Relaxed structures from a DFT study of these cases:
- bulk wurtzite Zn0.67Mg0.33O; ordered alloy with zigzag chains of the rarer cation, stress-free
- bulk fcc Al; stress-free
- a shorted capacitor of wurtzite Zn0.67Mg0.33O (0001) between Al(111) electrodes; 8 cation planes thick, ordered alloy with zigzag chains of the rarer cation, fcc Al strained to fit the film, single domain

They can include metastable forms, forms that only their symmetry keeps from distorting, and reference structures, such as a clean host or a free molecule. Many lattices were held, and may come from another functional. Learned potentials proposed many of the starting structures, and made any amorphous part.

The film's bulk crystal (MgZn2O3), relaxed in r2SCAN+rVV10 with the lattice free:
{"group": "Cmc2_1", "cell": {"a": 9.716, "b": 5.607, "c": 5.167}, "sites": [["Mg", "4a", 0, 0.3299, 0.997], ["O", "4a", 0, 0.3375, 0.6164], ["O", "8b", 0.166, 0.1653, 0.1161], ["Zn", "8b", 0.1668, 0.1689, 0.4997]]}

A periodic stack of film and electrode (20 Al, 8 Mg, 24 O and 16 Zn atoms), relaxed in r2SCAN+rVV10 with its third lattice vector free:
68
Lattice="5.6074 0 0 -2.8037 4.8578 0 0.0428 0.7511 33.5656" pbc="T T T"
Zn 2.692 1.447 0.135
O 5.571 0.054 1.862
O -0.054 3.305 1.987
O 2.747 1.673 2.078
Zn 4.648 1.668 2.562
Zn 1.816 3.325 2.57
Mg -1.004 4.902 2.607
O 4.623 1.672 4.544
O 1.811 3.325 4.55
O -1.024 4.917 4.568
Zn 2.744 1.691 5.142
Zn -0.06 3.297 5.163
Mg 2.727 4.928 5.191
O 2.744 1.673 7.13
O -0.06 3.295 7.145
O 2.751 4.914 7.147
Mg -0.99 4.915 7.739
Zn 4.612 1.673 7.758
Zn 1.814 3.292 7.756
O 4.616 1.654 9.74
O 1.813 3.305 9.739
O -1.019 4.909 9.703
Zn 2.732 1.661 10.315
Zn -0.071 3.297 10.312
Mg 2.748 4.908 10.376
O 2.729 1.642 12.29
O -0.076 3.308 12.288
O 2.772 4.907 12.369
Zn 4.595 1.698 12.887
Zn 1.791 3.253 12.882
Mg -0.957 4.903 12.989
O 1.729 3.25 14.848
O 4.528 1.707 14.859
O -1.007 4.905 14.982
Mg 2.649 4.911 15.331
Zn 2.723 1.707 15.665
Zn -0.099 3.231 15.667
O 2.618 4.862 17.288
Zn 1.759 3.081 17.623
Mg -1.102 4.848 17.764
Zn -0.643 1.83 17.971
O -1.274 4.337 19.725
O 1.5 4.186 19.801
Al 0.074 3.141 20.253
Al 4.287 0.987 20.638
Al 2.941 3.343 20.58
Al 1.542 0.994 20.815
Al 4.355 2.683 22.892
Al 1.498 2.684 23.016
Al 0.136 5.082 22.978
Al 2.909 5.073 22.955
Al 0.053 1.834 25.331
Al 2.886 1.834 25.29
Al -1.33 4.273 25.326
Al 1.463 4.29 25.357
Al 2.871 3.46 27.586
Al 1.466 1.033 27.673
Al 4.286 1.055 27.739
Al 0.079 3.456 27.677
Al 2.713 5.271 30.041
Al 0.047 5.228 30.052
O -1.446 4.403 30.698
O 2.742 2.028 30.817
O -0.055 1.823 31.255
Al 1.37 2.965 31.589
Al 4.115 2.88 31.659
Mg 0.036 0.859 33.447
Zn -0.024 4.272 33.559
